Relaxed structures from a DFT study of interstitial F in a stack of amorphous HfO2 and amorphous SiO2 between TiN(001) electrodes with 1.7 more O per nm²

They can include metastable forms and reference structures, such as a clean host or a free molecule. Learned potentials proposed many of the starting structures, and made any amorphous part.

A periodic cell (FHf35N65O122Si24Ti65), relaxed in r2SCAN:
312
Lattice="10.79 0 0 0 10.79 0 -0.2897 2.055 31.5144" pbc="T T T"
N 6.424 0.277 0.026
N 3.975 1.929 0.037
N 5.577 4.401 0.006
N 4.726 8.533 0.044
N 8.899 9.391 0.021
N 2.287 10.204 0.018
Ti 6.003 2.318 0.146
N 8.097 2.728 0.087
Ti 3.526 4 0.13
N 9.741 5.26 0.06
Ti 1.044 5.677 0.126
Ti 5.157 6.476 0.131
N 7.229 6.864 0.056
Ti 2.687 8.123 0.128
Ti 4.35 10.61 0.06
Ti 6.46 0.246 2.126
N 8.519 0.671 2.075
Ti 10.588 1.087 2.055
N 1.855 1.5 2.061
Ti 3.902 1.897 2.118
N 6.021 2.324 2.106
Ti 8.154 2.737 2.106
N 10.171 3.162 2.073
Ti 1.415 3.527 2.115
N 3.519 3.987 2.109
Ti 5.635 4.411 2.145
N 7.673 4.81 2.091
Ti 9.71 5.233 2.108
N 1.02 5.649 2.099
Ti 3.097 6.062 2.112
N 5.185 6.481 2.11
Ti 7.288 6.904 2.108
N 9.327 7.313 2.079
Ti 0.56 7.746 2.122
N 2.676 8.145 2.101
Ti 4.789 8.566 2.135
N 6.851 8.968 2.072
Ti 8.918 9.391 2.095
N 0.193 9.809 2.056
Ti 2.247 10.252 2.102
N 4.354 10.629 2.088
N 10.584 1.089 4.213
N 3.929 1.915 4.23
Ti 6.021 2.324 4.202
N 8.096 2.742 4.224
N 1.439 3.573 4.224
Ti 3.51 3.995 4.213
N 5.601 4.403 4.228
N 9.743 5.233 4.221
Ti 1.037 5.658 4.198
N 3.103 6.068 4.246
Ti 5.172 6.478 4.206
N 7.264 6.889 4.232
N 0.614 7.73 4.215
Ti 2.686 8.134 4.215
N 4.777 8.553 4.22
Ti 6.863 8.97 4.214
N 8.925 9.382 4.203
Ti 0.199 9.803 4.224
N 2.275 10.222 4.219
Ti 4.357 10.635 4.205
N 6.441 11.039 4.207
Ti 8.517 0.676 4.26
Ti 1.859 1.5 4.264
Ti 10.159 3.157 4.269
Ti 7.68 4.811 4.259
Ti 9.335 7.302 4.26
N 8.515 0.665 6.343
N 6.013 2.325 6.317
Ti 1.419 3.585 6.34
N 3.509 3.994 6.334
Ti 5.593 4.416 6.308
Ti 9.748 5.236 6.322
N 5.186 6.479 6.324
Ti 0.622 7.731 6.316
N 2.702 8.145 6.341
Ti 4.79 8.544 6.303
Ti 8.932 9.369 6.31
N 0.213 9.798 6.35
Ti 2.285 10.218 6.334
N 4.364 10.628 6.313
Ti 6.455 11.018 6.283
Ti 10.592 1.072 6.353
N 1.857 1.504 6.353
Ti 3.925 1.935 6.365
Ti 8.082 2.751 6.352
N 10.154 3.155 6.379
N 7.671 4.812 6.361
N 1.029 5.658 6.353
Ti 3.12 6.062 6.406
Ti 7.25 6.883 6.376
N 9.34 7.301 6.373
N 6.864 8.96 6.368
Ti 4.433 10.562 8.344
N 6.468 11.03 8.332
Ti 8.489 0.621 8.402
Ti 1.808 1.501 8.407
Ti 6.01 2.339 8.405
Ti 10.159 3.206 8.436
Ti 3.488 4.008 8.395
N 5.573 4.406 8.353
N 9.751 5.222 8.412
Ti 5.189 6.494 8.406
N 0.628 7.731 8.428
Ti 2.712 8.188 8.44
N 4.809 8.567 8.385
N 8.95 9.368 8.398
Ti 0.212 9.739 8.429
N 10.578 1.067 8.543
N 3.91 1.925 8.51
N 1.404 3.606 8.456
Ti 7.663 4.767 8.453
Ti 0.979 5.688 8.455
N 7.268 6.882 8.546
Ti 9.388 7.295 8.46
Ti 6.887 9.015 8.507
N 2.32 10.228 8.472
N 8.077 2.725 8.578
N 3.111 6.072 8.584
F 4.81 10.803 10.266
O 5.923 2.431 10.364
O 8.508 11.417 10.445
O 7.616 4.742 10.487
O 5.209 6.454 10.521
O 2.848 8.084 10.507
O 0.373 9.849 10.454
O 1.7 1.815 10.576
O 3.191 3.952 10.606
O 1.044 5.772 10.622
O 9.268 7.058 10.564
O 7.145 8.876 10.6
Hf 3.89 1.894 10.694
O 10.134 3.012 10.651
Hf 7.199 6.769 10.745
Hf 3.284 6.103 10.755
Hf 10.571 0.954 11.041
Hf 7.803 2.728 10.973
Hf 1.109 3.841 11.381
Hf 2.011 9.589 11.541
Hf 7.834 10.152 12.02
O 3.368 11.014 12.004
Hf 10.456 6.901 12.084
O 6.791 1.14 12.519
O 9.314 1.248 12.619
O 4.503 2.389 12.552
O 10.576 4.923 12.715
O 2.594 5.428 12.718
O 1.321 8.004 12.662
O 9.371 8.87 12.674
O 0.895 10.971 12.652
O 7.921 3.543 12.867
O 7.19 6.721 12.88
O 6.059 9.589 12.997
O 5.125 4.791 13.096
O 1.683 2.879 13.201
Hf 4.87 11.312 13.364
O 4.191 7.637 13.545
Hf 3.569 3.765 13.723
Hf 6.843 4.896 13.877
Hf 8.03 1.807 14.101
Hf 2.447 7.017 14.064
Hf 6.028 7.944 14.146
O 10.064 6.911 14.203
Hf 1.729 0.998 14.3
O 3.158 10.261 14.443
O 8.242 10.443 14.431
O 3.646 1.883 14.728
Hf 10.382 4.885 14.73
Hf 9.735 8.99 14.665
O 9.673 2.968 15.031
O 0.089 10.707 15.127
O 5.961 11.593 15.059
O 6.668 3.229 15.187
O 1.49 5.533 15.184
O 5.968 6.219 15.261
O 1.596 8.385 15.4
O 8.38 5.186 15.605
O 7.909 8.239 15.557
O 4.078 4.124 15.73
O 5.354 9.081 15.789
O 8.164 1.493 16.212
O 1.305 1.985 16.197
Hf 3.414 9.335 16.243
Hf 4.915 2.146 16.327
O 3.369 7.005 16.262
Hf 7.084 10.291 16.259
Hf 10.196 1.179 16.59
O 10.192 8.077 16.741
Hf 4.876 5.657 16.797
Hf 1.233 6.921 16.846
Hf 8.03 3.459 16.875
O 10.472 5.55 16.878
O 3.398 11.209 16.941
Hf 8.53 6.778 16.974
O 8.987 10.341 17.298
O 6.079 3.932 17.527
O 6.066 11.598 17.554
O 9.855 2.876 17.701
O 6.608 6.744 17.737
Hf 2.161 1.65 18.055
O 4.022 2.63 18.206
O 1.466 8.588 18.177
O 6.845 9.315 18.158
O 0.514 11.12 18.153
O 8.532 4.97 18.361
O 4.017 9.052 18.488
Hf 10.24 9.298 18.468
Hf -0.064 4.405 18.636
O 1.466 5.887 18.648
O 4.287 6.266 18.644
O 1.441 3.24 19.047
O 9.067 7.491 19.02
Hf 5.609 7.941 19.039
O 7.507 2.201 19.052
Hf 5.76 3.104 19.335
Hf 7.054 11 19.281
Hf 2.475 9.213 19.789
O 2.712 11.36 19.892
O 8.977 10.353 20.012
Hf 2.854 5.744 20.08
O 5.354 12.014 20.146
Hf 8.295 5.974 20.161
O 0.425 9.315 20.437
O 6.948 4.321 20.623
O 4.488 4.53 20.599
O 10.054 4.812 20.592
O 6.193 6.678 20.614
O 6.275 9.392 20.586
O 3.079 7.594 20.688
Si 3.937 11.718 20.895
Si 5.779 5.247 21.304
Si 9.989 10.043 21.26
O 1.638 5.177 21.563
O 4.117 10.256 21.616
O 3.767 2.153 21.934
Si 0.222 4.569 21.973
Si 5.674 9.812 22.022
O 10.553 11.343 21.988
O 8.318 6.289 22.083
O 0.341 2.999 22.317
O 9.279 9.067 22.333
O 6.5 11.127 22.514
O 5.656 5.19 22.893
Si 0.43 1.576 23.038
O 5.624 8.724 23.201
O 10.298 5.212 23.272
O 1.969 11.922 23.321
Si 3.365 1.905 23.52
O 6.529 2.799 23.503
Si 8.861 5.919 23.546
O 0.633 8.446 23.65
Si 9.81 8.645 23.82
Si 6.21 12.039 23.848
O 3.184 9.187 24.014
Si 6.361 4.313 24.084
O 4.607 11.852 24.142
O 7.814 4.969 24.348
O 9.089 7.306 24.339
O 3.182 3.206 24.452
Si 4.614 8.555 24.457
O 10.506 12.234 24.477
Si 1.765 8.887 24.73
O 4.329 6.999 24.789
O 9.555 9.827 24.878
O 7.099 11.485 25.033
O 5.391 4.266 25.377
O 1.266 10.233 25.449
Si -0.2 10.932 25.469
Si 3.843 3.924 25.773
O 1.979 7.68 25.792
O 5.149 9.19 25.848
O 2.961 5.241 26.08
Si 3.306 6.791 26.058
Si 7.186 11.585 26.66
O 7.908 2.209 26.944
O 10.278 11.341 26.962
O 7.892 10.208 27.133
O 3.774 3.119 27.152
O 5.654 11.735 27.177
O 4.041 7.366 27.391
Si 4.95 8.722 27.42
O 8.25 4.809 27.572
O 8.708 7.498 27.59
O 1.732 12.428 27.635
O 10.219 3.012 27.811
Si 8.618 3.266 27.963
Si 0.153 12.368 28.032
O 6.354 8.464 28.13
Si 7.943 8.881 28.094
O 4.197 9.891 28.273
Si 2.855 2.541 28.371
Si 8.575 6.123 28.509
Si 5.034 11.273 28.601
O 3.963 12.388 29.2
O 2.118 3.515 29.396
O 9.841 5.642 29.419
O 8.13 2.908 29.455
O 7.379 6.498 29.54
O 8.708 9.285 29.452
O -0.054 11.804 29.5
O 6.275 11.048 29.563
Ti 9.934 5.263 31.245
Ti 8.191 2.759 31.279
Ti 1.648 3.567 31.272
Ti 8.995 9.34 31.265
Ti -0.089 11.83 31.343
Ti 7.332 6.833 31.352
Ti 6.552 11.051 31.423
N 10.314 3.18 31.494
N 1.174 5.632 31.487
N 2.811 8.119 31.477
N 0.317 9.761 31.51

A periodic cell (FHf35N65O122Si24Ti65), relaxed in r2SCAN:
312
Lattice="10.79 0 0 0 10.79 0 -0.2897 2.055 31.5144" pbc="T T T"
N 6.405 0.325 0.028
N 3.953 1.978 0.02
N 5.556 4.451 0
N 4.705 8.58 0.041
N 8.876 9.438 0.016
N 2.266 10.251 0.006
Ti 5.982 2.366 0.14
N 8.076 2.772 0.085
Ti 3.505 4.046 0.117
N 9.72 5.305 0.052
Ti 1.022 5.726 0.115
Ti 5.136 6.525 0.121
N 7.209 6.913 0.052
Ti 2.667 8.174 0.117
Ti 4.326 10.661 0.053
Ti 10.564 1.138 2.045
N 1.832 1.551 2.044
N 0.168 9.859 2.047
Ti 6.438 0.298 2.124
N 8.496 0.721 2.076
Ti 3.882 1.95 2.1
N 5.999 2.375 2.102
Ti 8.132 2.786 2.103
N 10.147 3.212 2.067
Ti 1.389 3.575 2.107
N 3.496 4.037 2.095
Ti 5.616 4.462 2.138
N 7.651 4.86 2.083
Ti 9.687 5.284 2.099
N 0.997 5.699 2.087
Ti 3.077 6.109 2.101
N 5.164 6.531 2.101
Ti 7.266 6.953 2.103
N 9.304 7.364 2.075
Ti 0.535 7.793 2.113
N 2.654 8.194 2.083
Ti 4.771 8.616 2.127
N 6.83 9.02 2.069
Ti 8.896 9.444 2.095
Ti 2.223 10.305 2.098
N 4.335 10.681 2.081
N 6.418 0.302 4.216
N 10.559 1.143 4.207
Ti 1.837 1.557 4.235
N 3.908 1.969 4.221
Ti 5.995 2.376 4.2
N 8.071 2.794 4.224
N 1.416 3.626 4.208
Ti 3.487 4.043 4.194
N 5.578 4.455 4.219
N 9.72 5.287 4.213
Ti 1.007 5.714 4.185
N 3.08 6.119 4.229
Ti 5.154 6.531 4.197
N 7.243 6.945 4.228
N 0.591 7.785 4.203
Ti 2.666 8.183 4.197
N 4.757 8.607 4.212
Ti 6.841 9.024 4.207
N 8.901 9.439 4.207
Ti 0.174 9.856 4.204
N 2.254 10.275 4.189
Ti 4.34 10.694 4.183
Ti 8.489 0.73 4.266
Ti 10.135 3.207 4.263
Ti 7.662 4.866 4.251
Ti 9.31 7.36 4.256
N 1.831 1.563 6.336
N 5.99 2.379 6.323
Ti 1.393 3.642 6.314
N 3.485 4.052 6.304
Ti 5.572 4.471 6.299
Ti 9.722 5.29 6.316
N 1.002 5.714 6.334
N 5.167 6.533 6.311
Ti 0.596 7.788 6.307
N 2.684 8.197 6.316
Ti 4.78 8.593 6.294
Ti 8.901 9.433 6.316
Ti 2.262 10.274 6.269
N 4.349 10.688 6.312
Ti 6.441 11.075 6.302
N 8.489 0.722 6.36
Ti 10.555 1.127 6.356
Ti 3.905 1.996 6.377
Ti 8.053 2.802 6.352
N 10.127 3.21 6.373
N 7.648 4.87 6.354
Ti 3.098 6.114 6.375
Ti 7.229 6.949 6.371
N 9.316 7.362 6.374
N 6.841 9.021 6.376
N 0.191 9.856 6.353
N 5.545 4.462 8.344
N 2.347 10.278 8.278
Ti 4.372 10.627 8.306
Ti 8.459 0.684 8.441
Ti 1.804 1.575 8.39
Ti 5.958 2.388 8.411
Ti 10.141 3.249 8.431
N 1.38 3.658 8.415
Ti 3.461 4.062 8.367
Ti 7.644 4.826 8.44
N 9.725 5.278 8.4
Ti 0.942 5.743 8.436
Ti 5.173 6.545 8.39
N 0.611 7.797 8.434
Ti 2.697 8.247 8.402
N 4.789 8.633 8.38
N 8.937 9.437 8.395
Ti 0.244 9.807 8.427
N 6.395 11.083 8.418
N 3.885 1.957 8.507
N 8.041 2.798 8.549
N 3.084 6.136 8.52
N 7.244 6.945 8.537
Ti 9.368 7.37 8.473
N 10.565 1.119 8.556
Ti 6.848 9.085 8.566
O 1.016 10.161 10.298
O 8.418 0.852 10.434
O 5.858 2.501 10.444
O 3.189 4.073 10.516
O 7.594 4.805 10.461
O 5.176 6.486 10.513
O 2.886 8.164 10.457
O 1.688 2.003 10.627
O 1.014 5.789 10.559
O 9.23 7.103 10.561
O 7.111 8.934 10.59
Hf 3.857 2.128 10.671
O 10.107 3.032 10.668
Hf 3.225 6.176 10.671
Hf 7.166 6.819 10.733
Hf 7.798 2.798 10.947
Hf 10.613 0.927 11.005
F 9.725 9.767 11.088
O 3.992 10.874 11.277
Hf 1.045 3.923 11.386
Hf 2.317 9.722 11.629
Hf 10.382 6.992 12.134
Hf 7.964 10.154 12.053
O 6.808 1.143 12.501
O 1.3 8.079 12.513
O 10.473 4.979 12.649
O 2.617 5.463 12.618
O 1.186 11.184 12.595
O 9.386 1.097 12.682
O 3.933 2.234 12.709
O 7.096 6.628 12.842
O 7.956 3.486 12.87
O 9.187 8.524 13.006
O 6.093 9.517 12.964
O 5.087 4.522 13.214
Hf 4.967 11.27 13.203
O 1.386 3.132 13.525
Hf 6.846 4.833 13.874
Hf 2.257 7.017 13.931
O 4.076 7.751 13.902
Hf 3.401 3.883 13.994
Hf 8.087 1.732 14.11
O 3.238 10.32 14.064
Hf 6.102 7.913 14.168
O 10.574 6.819 14.317
Hf 1.768 1.084 14.39
O 8.239 10.4 14.438
Hf -0.089 4.645 14.65
Hf 9.812 8.913 14.873
O 5.933 11.59 14.985
O 3.541 2.017 15.053
O 9.66 2.895 15.086
O 1.865 5.353 15.088
O 0.177 10.7 15.062
O 6.758 3.197 15.205
O 6.015 6.176 15.256
O 1.632 8.337 15.405
O 8.51 5.162 15.546
O 7.949 8.107 15.541
O 5.49 9.071 15.781
O 4.209 4.196 15.866
Hf 3.48 9.184 15.893
O 8.173 1.42 16.274
O 1.24 2.006 16.276
Hf 5.111 2.253 16.295
Hf 7.112 10.284 16.281
O 3.433 7.052 16.505
Hf 10.216 11.86 16.62
Hf 8.19 3.475 16.801
O -0.004 5.213 16.768
O 10.27 7.823 16.777
O 3.055 10.806 16.828
Hf 4.957 5.723 16.888
Hf 8.542 6.686 16.95
Hf 1.363 6.78 16.884
O 9.166 10.051 16.979
O 6.206 3.872 17.559
O 6.072 11.57 17.562
O 6.662 6.736 17.737
O 9.83 2.729 17.783
Hf 2.232 1.497 18.012
O 4.073 2.472 18.124
O 6.951 9.314 18.182
O 0.488 11.007 18.16
O 8.66 4.947 18.293
O 1.42 8.38 18.283
Hf 10.269 9.168 18.472
Hf 0.054 4.238 18.623
O 1.581 5.734 18.675
O 4.11 9.006 18.694
O 4.405 6.225 18.781
O 9.065 7.443 19.04
O 1.475 3.031 19.075
Hf 5.704 7.929 19.109
O 7.506 2.087 19.253
Hf 5.794 3.036 19.349
Hf 6.994 10.957 19.371
Hf 2.482 9.113 19.811
O 2.683 11.272 19.904
O 8.965 10.303 19.964
Hf 2.918 5.689 20.157
Hf 8.391 5.892 20.162
O 5.285 11.968 20.168
O 0.395 9.258 20.45
O 7.014 4.289 20.593
O 4.56 4.449 20.64
O 10.137 4.752 20.577
O 6.278 6.645 20.648
O 6.289 9.354 20.659
O 3.008 7.518 20.8
Si 3.88 11.661 20.921
Si 9.961 10.004 21.238
Si 5.855 5.207 21.303
O 1.707 5.053 21.61
O 4.101 10.22 21.672
O 3.692 2.108 21.943
Si 0.263 4.5 21.988
O 10.533 11.294 21.982
O 8.391 6.215 22.077
Si 5.654 9.794 22.073
O 0.318 2.932 22.332
O 9.238 9.051 22.334
O 6.487 11.117 22.529
O 5.717 5.187 22.894
Si 0.4 1.512 23.05
O 10.351 5.166 23.286
O 5.619 8.72 23.262
O 1.936 11.879 23.381
Si 3.329 1.881 23.537
O 6.521 2.786 23.501
Si 8.907 5.864 23.553
O 0.612 8.448 23.646
Si 9.784 8.622 23.814
Si 6.189 12.034 23.855
Si 6.383 4.298 24.093
O 3.16 9.177 24.053
O 4.588 11.846 24.151
O 9.101 7.262 24.333
O 7.853 4.919 24.358
O 3.168 3.196 24.456
Si 4.59 8.554 24.5
O 10.451 12.176 24.477
Si 1.732 8.865 24.747
O 4.321 6.995 24.832
O 9.514 9.777 24.901
O 7.074 11.486 25.045
O 5.39 4.258 25.372
O 1.22 10.193 25.491
Si 10.542 10.891 25.487
Si 3.84 3.916 25.769
O 1.943 7.646 25.797
O 5.112 9.199 25.89
O 2.959 5.228 26.098
Si 3.282 6.782 26.084
Si 7.145 11.597 26.669
O 7.858 2.226 26.954
O 10.239 11.339 26.973
O 3.766 3.11 27.149
O 7.852 10.224 27.144
O 5.609 11.739 27.179
O 3.996 7.375 27.425
Si 4.91 8.73 27.457
O 8.22 4.832 27.566
O 8.671 7.522 27.587
O 1.7 12.449 27.629
O 10.183 3.027 27.786
Si 8.585 3.288 27.952
Si 0.119 12.385 28.019
Si 7.907 8.899 28.101
O 6.319 8.482 28.164
O 4.165 9.902 28.315
Si 2.828 2.558 28.363
Si 8.545 6.145 28.502
Si 5 11.292 28.612
O 3.928 12.408 29.208
O 2.095 3.545 29.382
O 9.817 5.672 29.41
O 8.686 9.312 29.45
O 8.11 2.945 29.453
O 7.356 6.521 29.54
O -0.083 11.846 29.498
O 6.254 11.092 29.564
Ti 9.912 5.309 31.235
Ti 8.169 2.807 31.271
Ti 1.629 3.613 31.257
Ti 7.313 6.878 31.348
Ti 8.97 9.387 31.258
Ti -0.114 11.875 31.337
Ti 6.532 11.099 31.422
N 10.288 3.228 31.491
N 1.153 5.681 31.474
N 2.789 8.17 31.465
N 0.294 9.809 31.506

A periodic cell (FHf35N65O122Si24Ti65), relaxed in r2SCAN:
312
Lattice="10.79 0 0 0 10.79 0 -0.2897 2.055 31.5144" pbc="T T T"
N 6.393 0.259 0.025
N 3.945 1.907 0.024
N 9.708 5.241 0.047
N 7.195 6.845 0.045
N 4.696 8.516 0.029
N 8.872 9.373 0.012
N 2.254 10.183 0.008
Ti 4.319 10.596 0.049
Ti 5.971 2.294 0.138
N 8.066 2.708 0.079
Ti 3.497 3.98 0.111
Ti 1.011 5.653 0.108
Ti 5.128 6.455 0.115
Ti 2.658 8.105 0.114
Ti 10.557 1.06 2.049
N 1.822 1.477 2.04
N 0.162 9.786 2.045
Ti 6.428 0.224 2.118
N 8.485 0.649 2.071
Ti 3.873 1.869 2.104
N 5.989 2.303 2.1
Ti 8.12 2.714 2.096
N 10.137 3.139 2.057
Ti 1.378 3.505 2.098
N 3.487 3.964 2.09
Ti 5.607 4.391 2.131
N 7.641 4.789 2.079
Ti 9.676 5.212 2.091
N 0.987 5.628 2.078
Ti 3.066 6.039 2.094
N 5.153 6.461 2.094
Ti 7.256 6.883 2.1
N 9.294 7.293 2.066
Ti 0.53 7.729 2.108
N 2.644 8.124 2.085
Ti 4.752 8.549 2.122
N 6.82 8.949 2.065
Ti 8.887 9.373 2.083
Ti 2.215 10.23 2.088
N 4.322 10.607 2.091
N 10.55 1.063 4.198
Ti 1.834 1.467 4.238
N 3.898 1.889 4.219
Ti 5.984 2.296 4.197
N 8.061 2.718 4.218
Ti 10.124 3.131 4.249
N 1.405 3.546 4.184
Ti 3.479 3.968 4.193
N 5.569 4.38 4.214
Ti 7.65 4.789 4.244
N 9.71 5.212 4.203
Ti 1 5.636 4.175
N 3.072 6.043 4.219
Ti 5.145 6.456 4.195
N 7.232 6.868 4.219
Ti 9.3 7.283 4.245
N 0.583 7.709 4.199
Ti 2.656 8.114 4.192
N 4.746 8.531 4.214
Ti 6.83 8.952 4.193
N 8.89 9.362 4.194
Ti 0.168 9.781 4.223
N 2.243 10.196 4.219
Ti 4.325 10.61 4.219
N 6.407 11.015 4.212
Ti 8.477 0.65 4.262
N 8.479 0.642 6.345
Ti 10.556 1.042 6.331
N 1.828 1.465 6.33
N 5.978 2.297 6.317
Ti 8.042 2.724 6.346
Ti 1.38 3.544 6.28
N 3.475 3.968 6.285
Ti 5.569 4.389 6.301
Ti 9.709 5.216 6.304
N 0.994 5.633 6.323
N 5.16 6.456 6.305
Ti 0.584 7.711 6.292
N 2.673 8.119 6.323
Ti 4.768 8.524 6.298
Ti 8.9 9.351 6.305
N 0.176 9.772 6.346
Ti 2.248 10.172 6.346
N 4.331 10.602 6.334
Ti 6.419 10.99 6.305
Ti 3.901 1.901 6.354
N 10.115 3.128 6.351
N 7.641 4.791 6.351
Ti 3.09 6.053 6.364
Ti 7.222 6.866 6.352
N 9.307 7.281 6.358
N 6.833 8.942 6.367
N 1.359 3.548 8.322
Ti 3.393 3.979 8.303
N 5.551 4.383 8.341
Ti 4.402 10.562 8.337
Ti 8.446 0.611 8.407
Ti 1.808 1.475 8.403
Ti 5.959 2.312 8.395
Ti 10.159 3.178 8.393
Ti 7.639 4.738 8.447
N 9.723 5.198 8.402
Ti 0.94 5.678 8.416
Ti 5.199 6.483 8.383
N 0.596 7.706 8.393
Ti 2.7 8.097 8.439
N 4.794 8.556 8.353
N 8.909 9.352 8.386
Ti 0.15 9.709 8.438
N 6.401 11 8.417
N 10.555 1.055 8.517
N 3.886 1.91 8.518
N 3.091 6.022 8.52
N 7.248 6.861 8.54
Ti 9.34 7.268 8.457
N 8.048 2.709 8.58
Ti 6.864 9.005 8.566
N 2.305 10.155 8.602
O 1.842 1.434 10.411
O 5.921 2.256 10.389
O 5.218 6.633 10.445
O 2.923 8.042 10.394
O 0.225 9.833 10.45
O 8.518 11.453 10.447
O 2.59 3.929 10.5
O 7.6 4.717 10.488
O 9.216 7.134 10.525
O 0.975 5.947 10.595
O 7.14 8.889 10.604
Hf 3.876 2.296 10.746
O 10.181 3.019 10.672
Hf 3.35 5.967 10.702
Hf 7.192 6.733 10.787
Hf 10.632 0.958 11.027
Hf 7.765 2.696 10.961
Hf 2.256 9.887 10.958
F 4.721 4.291 11.135
O 4.057 10.894 11.268
Hf 0.844 4.146 11.528
Hf 10.557 7.274 11.963
Hf 7.875 10.174 12.03
O 1.494 8.382 12.335
O 6.818 1.167 12.518
O 1.287 11.156 12.491
O 9.402 1.144 12.638
O 2.66 5.632 12.633
O 10.412 5.267 12.721
O 9.339 8.883 12.72
O 3.862 2.222 12.751
O 7.898 3.485 12.898
O 7.07 6.623 12.902
O 6.108 9.522 13.012
Hf 4.92 11.263 13.199
O 1.367 3.276 13.45
O 5.125 4.639 13.646
Hf 2.249 7.326 13.839
O 4.167 7.706 13.975
Hf 8.151 1.797 14.137
Hf 3.337 4.102 14.123
Hf 6.994 4.834 14.058
O -0.021 7.308 14.09
Hf 1.819 1.131 14.244
Hf 6.089 7.917 14.195
O 3.33 10.476 14.333
O 8.224 10.479 14.38
Hf -0.129 4.589 14.669
Hf 9.837 9.02 14.756
O 9.88 2.772 14.908
O 3.444 2.24 15.048
O 1.87 5.573 15.002
O 0.243 10.728 14.973
O 5.91 11.711 15.013
O 8.787 5.38 15.185
O 6.873 3.31 15.523
O 7.966 8.254 15.458
O 1.817 8.455 15.528
O 6.377 6.256 15.584
O 5.509 9.133 15.827
O 4.114 4.292 16.077
O 8.317 1.389 16.209
Hf 3.568 9.331 16.219
Hf 7.141 10.368 16.216
O 1.32 1.993 16.291
Hf 4.907 2.276 16.38
Hf 10.326 1.08 16.551
O 3.521 7.088 16.622
O 0.155 5.068 16.684
Hf 8.384 6.638 16.708
O 10.223 7.684 16.692
Hf 1.433 6.757 16.8
O 9.237 10.041 16.896
Hf 4.999 5.775 17.016
O 3.532 11.197 16.961
Hf 7.855 3.007 17.433
O 6.339 11.908 17.553
O 6.031 3.999 17.836
O 9.813 2.625 17.857
O 6.753 6.784 18.035
Hf 2.188 1.552 18.086
O 0.607 10.953 18.096
O 8.65 4.926 18.155
O 1.4 8.396 18.201
O 6.854 9.501 18.174
O 3.983 2.609 18.309
Hf 10.238 9.073 18.364
Hf 0.008 4.263 18.546
O 4.016 9.079 18.531
O 1.528 5.795 18.659
O 4.391 6.32 18.872
O 1.421 3.08 19.11
O 9.091 7.524 19.071
Hf 5.634 8.039 19.165
O 7.442 2.311 19.353
Hf 7.026 11.063 19.403
Hf 5.517 3.166 19.557
Hf 2.37 9.196 19.734
O 8.96 10.452 19.907
Hf 8.292 5.964 20.023
O 2.658 11.299 19.97
O 5.268 11.966 20.149
Hf 2.824 5.824 20.161
O 0.349 9.289 20.366
O 10.039 4.806 20.486
O 6.858 4.478 20.6
O 6.306 9.467 20.656
O 4.427 4.598 20.764
O 6.071 6.867 20.803
O 2.94 7.672 20.77
Si 3.885 11.662 20.954
Si 9.959 10.088 21.16
Si 5.749 5.396 21.383
O 1.597 5.17 21.573
O 4.133 10.256 21.724
O 3.768 2.165 21.925
Si 0.16 4.57 21.902
O -0.188 11.342 21.909
O 8.31 6.288 21.96
Si 5.692 9.856 22.102
O 0.265 3.004 22.262
O 9.219 9.156 22.259
O 6.511 11.195 22.535
Si 0.407 1.591 22.985
O 5.638 5.254 22.966
O 10.252 5.229 23.2
O 5.658 8.779 23.286
O 1.954 11.993 23.317
Si 8.826 5.956 23.445
Si 3.356 1.96 23.523
O 6.517 2.85 23.537
O 0.594 8.492 23.578
Si 9.766 8.699 23.73
Si 6.197 12.092 23.875
O 3.162 9.195 24.009
Si 6.358 4.365 24.126
O 9.041 7.354 24.22
O 4.591 11.9 24.151
O 7.816 5.026 24.32
O 3.199 3.268 24.444
O 10.46 12.232 24.412
Si 4.589 8.588 24.492
Si 1.72 8.895 24.681
O 4.312 7.03 24.822
O 9.51 9.843 24.831
O 7.071 11.5 25.049
O 5.398 4.302 25.43
O 1.224 10.241 25.406
Si 10.549 10.943 25.42
O 1.915 7.676 25.737
Si 3.84 3.958 25.791
O 5.085 9.234 25.888
O 2.944 5.263 26.102
Si 3.253 6.82 26.06
Si 7.155 11.581 26.675
O 10.249 11.36 26.915
O 7.883 2.2 26.955
O 7.855 10.197 27.134
O 3.744 3.126 27.152
O 5.621 11.74 27.188
O 3.948 7.41 27.408
Si 4.889 8.744 27.45
O 8.214 4.796 27.564
O 8.652 7.486 27.578
O 1.71 12.42 27.633
O 10.196 3.009 27.813
Si 8.594 3.26 27.964
Si 0.126 12.359 28.011
O 6.299 8.461 28.141
Si 7.892 8.867 28.091
O 4.156 9.913 28.317
Si 2.824 2.546 28.369
Si 8.532 6.112 28.498
Si 5.008 11.289 28.618
O 3.941 12.41 29.212
O 2.076 3.514 29.39
O 9.802 5.631 29.407
O 8.669 9.265 29.445
O 8.102 2.9 29.454
O 7.339 6.481 29.532
O -0.09 11.777 29.474
O 6.261 11.056 29.562
Ti 9.896 5.242 31.229
Ti 8.164 2.74 31.273
Ti 1.611 3.551 31.268
Ti 7.3 6.816 31.346
Ti 8.964 9.322 31.254
Ti -0.124 11.809 31.317
Ti 6.516 11.03 31.426
N 10.278 3.157 31.481
N 1.141 5.614 31.47
N 5.255 6.435 31.508
N 2.781 8.099 31.461
N 0.284 9.742 31.494
